Relaxed surfaces of TlHg6 (R-3)

Miller indices refer to the conventional cell with roughly a = 8.8 Å, c = 8.1 Å. A slab's termination, or an adsorbate's site, needn't be the most stable one. Unless it was free, the lattice is the bulk crystal's, which may come from another functional.

A (10-11) slab (18 Hg and 3 Tl atoms), relaxed in r2SCAN+rVV10 with the first 9 atoms held:
21
Lattice="5.7311 0 0 -0.9042 5.6594 0 0 0 30.2487" pbc="T T F"
Hg 2.979 2.474 11.93
Hg 4.867 0.005 12.759
Hg 0.124 3.036 13.479
Hg 1.973 0.441 14.322
Tl 3.019 3.539 15.124
Hg 4.969 0.978 15.926
Hg 0.182 4.042 16.769
Hg 2.075 1.414 17.49
Hg 3.058 4.605 18.318
Hg 0.102 1.213 7.263
Hg 1.056 4.194 7.911
Hg 2.958 1.569 8.63
Tl 3.945 4.581 9.61
Hg 0.193 2.048 10.441
Hg 1.114 5.133 11.226
Hg 4.923 1.946 19.022
Hg 0.113 5.031 19.808
Tl 2.092 2.497 20.638
Hg 3.08 5.51 21.619
Hg 4.981 2.885 22.338
Hg 1.108 0.206 22.986

A (21-31) slab (24 Hg and 4 Tl atoms), relaxed in r2SCAN+rVV10 with the first 14 atoms held:
28
Lattice="5.7311 0 0 2.7125 11.6681 0 0 0 22.5821" pbc="T T F"
Hg 3.799 3.256 9.923
Tl 6.635 4.976 9.943
Hg 6.596 8.342 9.896
Hg 6.494 11.656 9.93
Hg 0.944 1.609 9.989
Hg 3.74 6.696 9.963
Hg 3.758 9.964 9.956
Hg 4.787 1.65 12.593
Hg 4.685 4.963 12.626
Hg 4.703 8.232 12.619
Tl 7.539 9.951 12.639
Hg 1.932 0.003 12.659
Hg 1.95 3.272 12.652
Hg 1.848 6.585 12.686
Hg 5.695 3.346 7.133
Hg 2.858 4.984 7.132
Hg 5.637 6.647 7.122
Hg 2.841 1.74 7.209
Hg 2.764 8.214 7.213
Hg 5.598 9.886 7.196
Tl 2.717 11.628 7.258
Tl 5.726 3.299 15.324
Hg 2.89 1.519 15.373
Hg 2.845 5.041 15.386
Hg 5.68 6.714 15.369
Hg 2.749 11.581 15.449
Hg 2.807 8.28 15.46
Hg 5.586 9.943 15.45

A (3-2-12) slab (30 Hg and 5 Tl atoms), relaxed in r2SCAN+rVV10:
35
Lattice="7.4383 0 0 -1.3933 10.3422 0 0 0 23.879" pbc="T T F"
Hg 7.396 0.068 7.217
Hg 2.938 1.421 7.182
Hg 5.999 2.959 7.168
Hg 1.484 4.388 7.197
Hg 4.434 5.914 7.198
Hg 3.103 8.871 7.19
Tl 0.055 7.407 7.357
Hg 5.192 0.704 9.568
Hg 0.711 2.224 9.596
Tl 3.758 3.661 9.608
Hg 5.205 8.095 9.608
Hg 0.863 9.65 9.612
Hg -0.68 5.139 9.661
Hg 2.298 6.661 9.689
Tl 0 0 11.939
Hg 1.507 4.394 11.94
Hg 4.538 5.948 11.939
Hg 0.057 7.369 11.89
Hg 3.023 8.888 11.921
Hg 3.022 1.455 11.958
Hg 5.988 2.973 11.989
Hg 3.747 3.682 14.19
Hg 6.725 5.203 14.218
Hg 5.182 0.692 14.267
Hg 0.84 2.247 14.271
Tl 2.287 6.682 14.271
Hg 5.334 8.118 14.283
Hg 0.853 9.638 14.311
Tl 5.99 2.935 16.522
Hg 2.942 1.471 16.688
Hg 1.611 4.428 16.681
Hg 4.561 5.954 16.682
Hg 0.046 7.383 16.711
Hg 3.107 8.921 16.697
Hg -1.351 10.274 16.662

A (01-12) slab (24 Hg and 4 Tl atoms), relaxed in r2SCAN+rVV10:
28
Lattice="5.7311 0 0 0 8.721 0 0 0 28.3985" pbc="T T F"
Hg 2.832 0.695 7.388
Hg 2.033 6.289 7.8
Hg 1.049 3.273 8.229
Tl 5.701 0.038 8.893
Hg 4.799 5.619 9.136
Hg 3.871 2.637 9.721
Hg 2.89 8.1 10.525
Hg 1.924 5.059 10.883
Hg 1.119 1.951 11.376
Hg 0.039 7.535 11.954
Tl 4.818 4.387 12.413
Hg 3.924 1.281 12.876
Hg 2.885 6.853 13.46
Hg 1.961 3.703 14.017
Hg 1.058 0.657 14.381
Hg 0.133 6.229 14.939
Hg 4.826 3.08 15.523
Tl 3.932 8.694 15.985
Hg 2.979 5.547 16.444
Hg 1.9 2.409 17.022
Hg 1.095 8.022 17.516
Hg 0.129 4.981 17.874
Hg 4.879 1.723 18.677
Hg 3.951 7.462 19.263
Tl 3.049 4.322 19.505
Hg 1.969 1.087 20.169
Hg 0.985 6.792 20.598
Hg 0.187 3.666 21.01

A (4-2-23) slab (42 Hg and 7 Tl atoms), relaxed in r2SCAN+rVV10 with the first 17 atoms held:
49
Lattice="7.4383 0 0 2.3258 14.2137 0 0 0 26.0925" pbc="T T F"
Hg 3.009 0.742 11.078
Tl 6.045 2.174 11.341
Hg 1.643 3.606 11.604
Hg 4.587 5.104 11.883
Hg 7.534 6.504 12.071
Hg 3.162 8.045 12.316
Hg 6.11 9.445 12.504
Hg 9.054 10.943 12.783
Tl 4.652 12.375 13.046
Hg 7.688 13.807 13.309
Hg 0.868 1.091 13.589
Hg 3.815 2.491 13.776
Hg 6.881 4.032 14.022
Hg 2.391 5.432 14.209
Hg 5.335 6.93 14.489
Tl 8.371 8.362 14.752
Hg 3.969 9.794 15.015
Hg 4.68 5.848 7.269
Hg 7.548 7.304 7.508
Hg 3.07 8.762 7.697
Tl 6.1 10.244 8.088
Hg 9.135 11.68 8.126
Hg 4.589 13.185 8.402
Hg 5.249 0.313 8.556
Hg 0.848 1.789 8.79
Hg 3.787 3.167 8.993
Hg 6.804 4.616 9.258
Tl 2.338 6.061 9.625
Hg 5.377 7.599 10.002
Hg 8.37 9.104 10.254
Hg 3.82 10.565 10.391
Hg 6.903 12.095 10.64
Hg 2.388 13.482 10.825
Hg 6.915 11.267 15.268
Hg 2.401 12.655 15.453
Hg 5.484 14.185 15.702
Hg 6.046 1.432 15.839
Hg 1.6 2.937 16.09
Tl 4.639 4.475 16.468
Hg 7.611 5.92 16.835
Hg 3.191 7.369 17.1
Hg 6.13 8.747 17.302
Hg 1.729 10.223 17.537
Hg 4.714 11.565 17.69
Tl 0.877 0.292 18.005
Hg 7.606 13.069 17.967
Hg 3.908 1.774 18.396
Hg 6.868 3.232 18.584
Hg 2.297 4.688 18.823

A (02-21) slab (24 Hg and 4 Tl atoms), relaxed in r2SCAN+rVV10:
28
Lattice="7.4383 0 0 -2.3258 7.0653 0 0 0 27.595" pbc="T T F"
Hg 5.979 4.291 7.326
Hg 3.842 6.655 7.732
Hg 3.909 1.899 8.055
Tl 1.635 4.329 8.589
Hg -0.632 6.918 9.02
Hg -0.628 2.102 9.585
Hg 4.529 4.475 10.23
Hg 2.179 6.94 10.646
Hg 2.34 2.276 11.189
Hg 0.044 4.621 11.553
Tl 0.104 0.005 12.115
Hg 5.237 2.406 12.545
Hg 2.914 4.842 13.092
Hg 3.049 0.089 13.556
Hg 0.67 2.602 14.039
Hg -1.521 4.915 14.503
Hg 5.92 0.286 15.049
Tl 3.615 2.686 15.48
Hg 1.35 5.135 16.042
Hg 1.379 0.415 16.406
Hg -0.785 2.816 16.949
Hg 4.303 5.282 17.365
Hg 4.348 0.589 18.01
Hg 2.026 2.838 18.575
Tl -0.242 5.428 19.006
Hg -0.19 0.792 19.54
Hg 4.99 3.102 19.863
Hg 2.852 5.465 20.269

A (5-3-22) slab (42 Hg and 7 Tl atoms), relaxed in r2SCAN+rVV10:
49
Lattice="10.4356 0 0 5.1337 10.8235 0 0 0 25.3206" pbc="T T F"
Hg 5.306 0.346 7.295
Hg 8.358 1.586 7.57
Hg 11.455 2.616 7.812
Tl 4.2 3.507 8.07
Hg 7.373 4.573 8.187
Hg 10.398 5.594 8.28
Hg 13.551 6.629 8.518
Hg 6.224 7.512 8.653
Hg 9.263 8.627 8.813
Hg 12.472 9.587 9.067
Tl 5.178 10.555 9.309
Hg 3.129 0.818 9.661
Hg 6.319 1.925 10.02
Hg 9.454 3.096 10.305
Hg 2.062 4.1 10.561
Hg 5.161 5.198 10.741
Hg 8.273 6.177 10.904
Tl 11.384 7.174 11.1
Hg 4.136 8.155 11.36
Hg 7.289 9.135 11.478
Hg 10.378 10.236 11.659
Hg 8.365 0.356 11.876
Hg 1.022 1.423 12.105
Hg 4.127 2.505 12.301
Tl 7.288 3.57 12.66
Hg 10.449 4.635 13.019
Hg 3.119 5.717 13.216
Hg 6.211 6.785 13.444
Hg 9.332 7.728 13.662
Hg 12.421 8.829 13.843
Hg 5.138 9.809 13.96
Tl 8.326 10.79 14.22
Hg 6.303 0.963 14.416
Hg 9.415 1.942 14.58
Hg 2.078 3.04 14.759
Hg 5.122 4.044 15.016
Hg 8.257 5.215 15.3
Hg 11.447 6.322 15.66
Tl 4.097 7.409 16.012
Hg 7.238 8.377 16.253
Hg 10.447 9.337 16.508
Hg 13.485 10.451 16.668
Hg 1.025 0.511 16.802
Hg 4.179 1.546 17.041
Hg 7.204 2.567 17.134
Tl 10.376 3.633 17.25
Hg 3.122 4.524 17.508
Hg 6.219 5.555 17.75
Hg 9.27 6.795 18.026

A (10-14) slab (36 Hg and 6 Tl atoms), relaxed in r2SCAN+rVV10:
42
Lattice="8.721 0 0 0 10.4356 0 0 0 25.9338" pbc="T T F"
Hg 4.866 4.074 7.277
Hg 1.756 5.141 7.483
Hg 7.394 6.126 7.714
Tl 4.277 7.28 8.165
Hg 1.081 8.27 8.263
Hg 6.801 9.378 8.518
Hg 3.648 0.001 8.731
Hg 0.589 0.936 9.043
Hg 6.171 1.976 9.241
Hg 3.011 3.023 9.655
Tl 8.6 4.027 10.02
Hg 5.471 5.097 10.41
Hg 2.413 6.224 10.678
Hg 8.024 7.251 10.828
Hg 5.004 8.286 11.199
Hg 1.842 9.32 11.334
Hg 7.46 10.411 11.624
Tl 4.332 0.979 11.989
Hg 1.179 1.963 12.298
Hg 6.819 3.075 12.587
Hg 3.693 4.13 12.815
Hg 0.668 5.144 13.118
Hg 6.262 6.2 13.347
Hg 3.181 7.312 13.636
Tl 0.029 8.296 13.945
Hg 5.621 9.299 14.31
Hg 2.519 10.39 14.6
Hg 8.077 0.989 14.735
Hg 5.058 2.023 15.105
Hg 1.948 3.05 15.256
Hg 7.61 4.177 15.524
Tl 4.481 5.248 15.914
Hg 1.349 6.251 16.279
Hg 6.91 7.298 16.693
Hg 3.772 8.338 16.891
Hg 0.712 9.273 17.202
Hg 6.281 10.332 17.415
Hg 3.28 1.004 17.671
Tl 0.083 1.995 17.769
Hg 5.688 3.148 18.22
Hg 2.605 4.133 18.451
Hg 8.215 5.2 18.657

A (3-1-24) slab (42 Hg and 7 Tl atoms), relaxed in r2SCAN+rVV10:
49
Lattice="5.7311 0 0 1.8083 18.8754 0 0 0 25.9417" pbc="T T F"
Hg 5.704 2.255 7.474
Hg 4.767 9.633 7.651
Hg 3.725 16.909 7.701
Hg 5.569 12.727 8.08
Tl 0.913 5.419 8.281
Hg 2.827 1.082 8.363
Hg 1.881 8.539 8.682
Hg 6.536 15.732 8.669
Hg 3.75 4.141 9.238
Hg 2.712 11.622 9.217
Tl 7.447 18.704 9.752
Hg 4.646 7.308 9.891
Hg 3.606 14.623 9.933
Hg 0.971 3.021 10.566
Hg 5.639 10.441 10.64
Hg 4.643 17.533 10.889
Hg 2.007 6.114 11.257
Tl 6.513 13.518 11.301
Hg 3.808 1.881 11.516
Hg 2.788 9.289 11.704
Hg 1.816 16.489 12.123
Hg 4.845 4.922 12.239
Hg 3.667 12.302 12.392
Hg 1.109 0.734 12.748
Tl 5.731 8.059 12.971
Hg 4.622 15.383 13.194
Hg 2.065 3.816 13.549
Hg 6.618 11.195 13.703
Hg 5.724 18.504 13.818
Hg 2.943 6.829 14.238
Hg 1.923 14.236 14.425
Tl 4.95 2.599 14.641
Hg 3.725 10.004 14.684
Hg 2.897 17.46 15.053
Hg 5.823 5.676 15.302
Hg 4.76 13.096 15.376
Hg 2.125 1.494 16.008
Hg 1.085 8.809 16.05
Tl 5.823 16.289 16.19
Hg 3.02 4.495 16.725
Hg 1.981 11.977 16.703
Hg 4.926 0.385 17.273
Hg 3.85 7.579 17.26
Hg 2.904 15.035 17.578
Tl 4.818 10.698 17.66
Hg 5.893 3.39 17.862
Hg 3.814 18.083 18.241
Hg 0.964 6.484 18.29
Hg 5.758 13.862 18.467

A (2-1-13) slab (30 Hg and 5 Tl atoms), relaxed in r2SCAN+rVV10 with the first 13 atoms held:
35
Lattice="5.7311 0 0 0.9042 13.5698 0 0 0 25.698" pbc="T T F"
Hg 2.836 9.467 10.868
Hg 3.799 12.51 11.259
Hg 3.781 2.125 11.542
Hg 4.787 5.251 11.837
Tl 5.731 8.407 12.223
Hg 0.944 11.564 12.608
Hg 1.046 1.119 12.903
Hg 1.932 4.304 13.186
Hg 2.895 7.348 13.578
Hg 3.781 10.532 13.861
Hg 3.883 0.088 14.155
Tl 4.827 3.244 14.541
Hg 5.771 6.401 14.927
Hg 5.689 1.999 7.35
Tl 0.888 5.18 7.845
Hg 1.891 8.353 7.954
Hg 2.895 11.409 8.185
Hg 2.85 0.977 8.429
Hg 3.726 4.071 8.977
Hg 4.645 7.32 9.131
Hg 5.656 10.384 9.394
Tl 6.612 13.461 9.92
Hg 0.928 3.099 10.4
Hg 1.967 6.306 10.684
Hg 1.049 9.511 15.126
Hg 1.965 12.771 15.41
Hg 2.021 2.305 15.945
Hg 2.923 5.389 16.373
Hg 3.894 8.468 16.584
Tl 4.91 11.668 16.797
Hg 4.872 1.316 17.36
Hg 5.841 4.427 17.64
Hg 1.004 7.58 17.839
Hg 2.023 10.638 18.092
Hg 1.976 0.286 18.398

A (4-1-32) slab (36 Hg and 6 Tl atoms), relaxed in r2SCAN+rVV10:
42
Lattice="5.7311 0 0 2.1145 16.8608 0 0 0 25.3261" pbc="T T F"
Hg 4.894 3.266 7.378
Hg 3.911 0.209 7.492
Hg 5.096 13.969 7.763
Tl 4.07 10.812 8.212
Hg 2.946 7.589 8.327
Hg 2.068 4.413 8.406
Hg 1.132 1.156 8.589
Hg 2.254 14.829 8.804
Hg 6.959 11.804 9.381
Hg 5.978 8.604 9.618
Tl 5.018 5.461 9.865
Hg 3.797 2.181 10.219
Hg 5.071 15.807 10.421
Hg 4 12.774 10.823
Hg 3.016 9.512 11.076
Hg 2.105 6.412 11.316
Hg 1.045 3.184 11.399
Tl 0.093 -0.001 11.541
Hg 6.866 13.68 11.955
Hg 5.846 10.546 12.219
Hg 4.912 7.396 12.568
Hg 3.838 4.122 12.758
Hg 2.904 0.972 13.107
Hg 3.998 14.699 13.371
Tl 2.925 11.519 13.785
Hg 1.974 8.334 13.927
Hg 0.914 5.106 14.01
Hg 5.734 2.006 14.25
Hg 6.864 15.605 14.503
Hg 5.793 12.572 14.905
Hg 4.953 9.337 15.107
Tl 3.732 6.057 15.461
Hg 2.772 2.914 15.708
Hg 3.906 16.575 15.946
Hg 2.879 13.549 16.522
Hg 1.887 10.362 16.737
Hg 0.951 7.104 16.92
Hg 5.803 3.929 17
Tl 4.68 0.706 17.115
Hg 5.768 14.41 17.563
Hg 4.839 11.309 17.835
Hg 3.856 8.252 17.948

A (01-11) slab (36 Hg and 6 Tl atoms), relaxed in r2SCAN+rVV10 with the first 16 atoms held:
42
Lattice="8.721 0 0 -4.3605 11.1574 0 0 0 25.1603" pbc="T T F"
Hg -1.215 4.992 10.548
Hg 1.215 1.053 10.906
Hg -0.661 8.216 11.087
Hg 1.876 4.217 11.391
Tl 4.36 0.311 11.654
Hg 2.484 7.562 11.916
Hg 5.022 3.564 12.22
Hg 3.145 10.726 12.401
Hg 5.576 6.787 12.759
Hg -0.661 2.792 12.94
Hg -2.484 9.951 13.244
Tl 0 6.045 13.507
Hg 2.484 2.139 13.769
Hg 0.661 9.298 14.073
Hg 3.145 5.303 14.254
Hg 5.576 1.364 14.612
Hg 5.439 0.768 7.318
Hg 3.678 7.977 7.471
Hg 6.219 3.919 7.699
Tl 8.621 0.075 8.046
Hg -1.861 7.226 8.088
Hg 0.636 3.344 8.409
Hg -1.325 10.349 8.628
Hg 1.155 6.485 8.912
Hg 3.583 2.487 9.194
Hg 1.771 9.597 9.509
Tl 4.3 5.689 9.768
Hg 6.831 1.86 10.149
Hg 5 8.959 10.407
Hg 3.721 8.554 14.753
Hg 6.25 4.496 15.011
Tl 0.061 0.667 15.392
Hg -1.771 7.917 15.651
Hg 0.778 3.868 15.967
Hg -1.155 11.028 16.248
Hg 1.325 7.165 16.532
Hg 3.724 3.012 16.751
Tl 4.461 6.281 17.114
Hg 1.861 10.287 17.072
Hg 6.862 2.437 17.461
Hg -3.678 9.537 17.69
Hg -1.078 5.588 17.842

A (12-32) slab (60 Hg and 10 Tl atoms), relaxed in r2SCAN+rVV10:
70
Lattice="10.4356 0 0 -1.9862 14.7434 0 0 0 26.1194" pbc="T T F"
Tl -1.859 14.357 7.528
Hg 7.45 4.605 7.553
Hg 6.308 11.979 7.748
Hg 5.397 2.14 7.876
Hg 4.373 9.464 7.992
Hg 2.278 7.056 8.181
Hg 1.301 14.521 8.259
Hg 0.089 4.453 8.407
Hg -0.941 11.577 8.673
Hg 8.484 1.793 8.798
Hg 7.458 9.13 8.788
Hg 5.394 6.586 9.009
Hg 4.374 14.051 9.088
Tl 3.197 4.071 9.411
Tl 2.253 11.496 9.453
Hg 0.134 8.805 9.689
Hg 1.07 1.563 9.967
Hg 8.543 6.343 10.089
Hg 7.49 13.626 10.505
Hg 6.366 3.845 10.578
Hg 5.341 11.228 10.752
Hg 4.193 1.257 10.987
Hg 3.192 8.613 10.979
Hg 1.156 6.071 11.208
Hg 0.152 13.486 11.27
Hg 9.461 3.549 11.499
Hg 8.482 10.83 11.593
Tl 7.327 0.962 11.887
Tl 6.337 8.254 11.861
Hg 4.194 5.74 12.152
Hg 3.185 13.153 12.219
Hg 1.125 10.577 12.48
Hg 2.111 3.203 12.552
Hg -0.934 8.042 12.738
Hg -0.001 0.754 12.954
Hg 7.289 5.387 13.165
Hg 6.235 12.842 13.382
Hg 5.177 2.937 13.568
Hg 4.176 10.306 13.639
Hg 2.116 7.731 13.9
Hg 3.094 0.401 13.968
Tl -0.039 5.179 14.232
Tl -1.036 12.63 14.258
Hg 7.255 10.054 14.527
Hg 8.263 2.591 14.62
Hg 5.15 7.398 14.85
Hg 6.132 0.069 14.911
Hg 3.095 4.884 15.132
Hg 2.11 12.271 15.14
Hg -0.039 9.656 15.368
Hg 0.922 2.296 15.541
Hg 8.248 7.258 15.614
Hg 7.194 14.541 16.031
Hg 6.218 4.577 16.153
Hg 5.167 12.078 16.43
Tl 4.091 2.069 16.708
Tl 3.049 9.388 16.666
Hg 0.928 6.833 17.031
Hg -0.092 14.298 17.11
Hg 9.239 4.348 17.322
Hg 8.279 11.754 17.332
Hg 6.243 9.307 17.446
Hg 7.199 1.688 17.712
Hg 4 6.362 17.86
Hg 3.024 13.828 17.938
Hg 0.929 11.42 18.128
Hg 1.891 4.001 18.243
Hg -1.007 8.905 18.371
Hg -0.161 1.535 18.566
Tl 7.161 6.527 18.591

A (2-1-13) slab (30 Hg and 5 Tl atoms), relaxed in r2SCAN+rVV10 with the first 13 atoms held:
35
Lattice="5.7311 0 0 0.9042 13.5698 0 0 0 25.7091" pbc="T T F"
Hg 1.95 6.282 10.879
Hg 2.836 9.467 11.162
Hg 3.799 12.51 11.554
Hg 3.781 2.125 11.837
Hg 4.787 5.251 12.132
Tl 5.731 8.407 12.517
Hg 0.944 11.564 12.903
Hg 1.046 1.119 13.197
Hg 1.932 4.304 13.481
Hg 2.895 7.348 13.872
Hg 3.781 10.532 14.155
Hg 3.883 0.088 14.45
Tl 4.827 3.244 14.836
Hg 5.593 12.395 7.24
Hg 5.693 1.926 7.556
Tl 0.837 5.108 8.066
Hg 1.851 8.348 8.221
Hg 2.802 11.396 8.374
Hg 2.794 1.005 8.794
Hg 3.72 4.035 9.21
Hg 4.638 7.297 9.41
Hg 5.621 10.359 9.759
Tl 0.911 13.505 10.315
Hg 0.914 3.126 10.69
Hg 5.817 6.362 15.13
Hg 1.023 9.541 15.421
Hg 1.999 12.796 15.804
Hg 2.029 2.223 16.324
Hg 2.952 5.353 16.67
Hg 3.92 8.417 16.791
Tl 4.894 11.691 17.131
Hg 4.908 1.268 17.588
Hg 5.862 4.426 17.875
Hg 0.988 7.553 18.082
Hg 2.082 10.552 18.336

A (20-25) slab (42 Hg and 7 Tl atoms), relaxed in r2SCAN+rVV10:
49
Lattice="8.721 0 0 4.3605 13.7268 0 0 0 25.9562" pbc="T T F"
Hg 4.885 3.776 7.378
Hg 1.768 4.761 7.661
Hg 7.429 5.777 8.03
Tl 4.3 6.848 8.569
Hg 0.501 0.368 8.757
Hg 9.864 7.802 8.797
Hg 6.144 1.402 9.062
Hg 6.875 8.883 9.215
Hg 2.991 2.302 9.495
Hg 3.746 9.904 9.599
Hg 9.406 10.782 9.98
Tl 8.601 3.409 10.073
Hg 6.241 11.791 10.397
Hg 5.458 4.402 10.565
Hg 2.424 5.482 10.925
Hg 11.769 12.764 10.98
Hg 8.074 6.529 11.26
Tl 8.653 13.702 11.437
Hg 5.051 7.492 11.716
Hg 1.15 0.977 12.014
Hg 10.604 8.497 12.014
Hg 6.787 2.044 12.42
Hg 7.523 9.559 12.439
Hg 3.676 3.06 12.738
Tl 4.36 10.451 12.978
Hg 9.405 4.116 13.218
Hg 6.295 5.132 13.536
Hg 9.919 11.344 13.517
Hg 3.211 6.199 13.942
Hg 6.838 12.405 13.942
Hg 12.391 13.41 14.24
Tl 8.789 7.2 14.519
Hg 5.008 0.647 14.696
Hg 1.937 1.693 15.031
Hg 5.673 8.138 14.976
Hg 7.624 2.773 15.391
Hg 11.201 9.111 15.559
Tl 4.48 3.767 15.883
Hg 8.036 10.12 15.976
Hg 4.975 10.999 16.357
Hg 10.091 4.874 16.461
Hg 10.567 12.02 16.741
Hg 6.937 5.774 16.894
Hg 3.859 6.808 17.199
Hg 7.578 13.1 17.159
Tl 8.781 0.327 17.387
Hg 5.652 1.399 17.926
Hg 2.593 2.415 18.295
Hg 8.197 3.4 18.578

A (11-20) slab (24 Hg and 4 Tl atoms), relaxed in r2SCAN+rVV10 with the first 14 atoms held:
28
Lattice="5.7311 0 0 -1.8083 7.2151 0 0 0 31.1808" pbc="T T F"
Hg 2.877 4.622 11.56
Hg 0.142 6.201 12.168
Hg 4.787 0.467 12.83
Hg 1.932 2.02 13.384
Tl -0.904 3.608 14.045
Hg 1.991 5.195 14.706
Hg -0.864 6.748 15.26
Hg 3.781 1.014 15.921
Hg 1.046 2.593 16.529
Hg 3.883 4.075 17.19
Hg 1.028 5.627 17.744
Tl 0 0 18.405
Hg 2.895 1.588 19.066
Hg 0.04 3.14 19.62
Hg 3.721 1.073 7.274
Hg 0.96 2.603 7.725
Hg 3.845 4.118 8.333
Hg 1.036 5.623 8.895
Tl -1.738 7.199 9.685
Hg 2.933 1.619 10.401
Hg 0.046 3.158 10.886
Hg 2.886 4.598 20.266
Hg 0.153 6.179 20.818
Hg 4.769 0.45 21.586
Hg 1.991 1.968 22.214
Tl -0.84 3.554 22.704
Hg 2.039 5.176 23.439
Hg -0.786 6.699 23.938
